Relaxed crystal structures

Li2MgSnSe4 (I-4), relaxed in r2SCAN:
{"group": "I-4", "cell": {"a": 5.98, "c": 11.555}, "sites": [["Li", "2a", 0, 0, 0], ["Li", "2c", 0, 0.5, 0.25], ["Mg", "2b", 0, 0, 0.5], ["Sn", "2d", 0, 0.5, 0.75], ["Se", "8g", 0.2441, 0.2514, 0.876]]}

Na2MgSnSe4 (I-4), relaxed in r2SCAN:
{"group": "I-4", "cell": {"a": 6.8, "c": 10.186}, "sites": [["Na", "2a", 0, 0, 0], ["Na", "2c", 0, 0.5, 0.25], ["Mg", "2b", 0, 0, 0.5], ["Sn", "2d", 0, 0.5, 0.75], ["Se", "8g", 0.2402, 0.2931, 0.881]]}
